Relaxed crystal structures

HgTe (Pnma), relaxed in r2SCAN:
{"group": "Pnma", "cell": {"a": 7.832, "b": 7.317, "c": 4.913}, "sites": [["Hg", "4c", 0.1016, 0.25, 0.2423], ["Te", "4c", 0.3467, 0.25, 0.6211]]}

HgTe (Pm-3n), relaxed in r2SCAN:
{"group": "Pm-3n", "cell": {"a": 8.112}, "sites": [["Hg", "6c", 0.25, 0, 0.5], ["Te", "6d", 0.25, 0.5, 0]]}

HgTe (P2/c), relaxed in r2SCAN:
{"group": "P2/c", "cell": {"a": 10.355, "b": 4.551, "c": 8.419, "beta": 94.78}, "sites": [["Hg", "2e", 0, 0.3376, 0.25], ["Hg", "4g", 0.3399, 0.7354, 0.4249], ["Te", "2f", 0.5, 0.0642, 0.25], ["Te", "4g", 0.1801, 0.2822, 0.4994]]}

HgTe (C2/c), relaxed in r2SCAN:
{"group": "C2/c", "cell": {"a": 7.694, "b": 4.969, "c": 14.181, "beta": 102.51}, "sites": [["Hg", "4e", 0, 0.2452, 0.25], ["Hg", "4c", 0.25, 0.25, 0], ["Te", "8f", 0.6765, 0.1069, 0.1287]]}

HgTe (I-43d), relaxed in r2SCAN:
{"group": "I-43d", "cell": {"a": 9.373}, "sites": [["Hg", "12a", 0.375, 0, 0.25], ["Te", "12b", 0.875, 0, 0.25]]}

HgTe (C2/c), relaxed in r2SCAN:
{"group": "C2/c", "cell": {"a": 7.855, "b": 4.841, "c": 29.106, "beta": 104.54}, "sites": [["Hg", "4e", 0, 0.8451, 0.25], ["Hg", "8f", 0.2477, 0.3407, 0.3738], ["Hg", "4b", 0, 0.5, 0], ["Te", "8f", 0.3265, 0.6878, 0.3099], ["Te", "8f", 0.1858, 0.9699, 0.4366]]}

HgTe (P-1), relaxed in r2SCAN:
{"group": "P-1", "cell": {"a": 4.592, "b": 4.607, "c": 21.123, "alpha": 90.09, "beta": 95.53, "gamma": 64.3}, "sites": [["Hg", "1a", 0, 0, 0], ["Hg", "2i", 0.7202, 0.6218, 0.1649], ["Hg", "2i", 0.436, 0.2329, 0.3306], ["Hg", "1b", 0, 0, 0.5], ["Te", "2i", 0.5566, 0.2195, 0.0844], ["Te", "2i", 0.1832, 0.7329, 0.2447], ["Te", "2i", 0.723, 0.7312, 0.4158]]}

HgTe (P4/mcc), relaxed in r2SCAN:
{"group": "P4/mcc", "cell": {"a": 9.556, "c": 7.43}, "sites": [["Hg", "8m", 0.2703, 0.8964, 0], ["Te", "8m", 0.3599, 0.1605, 0]]}
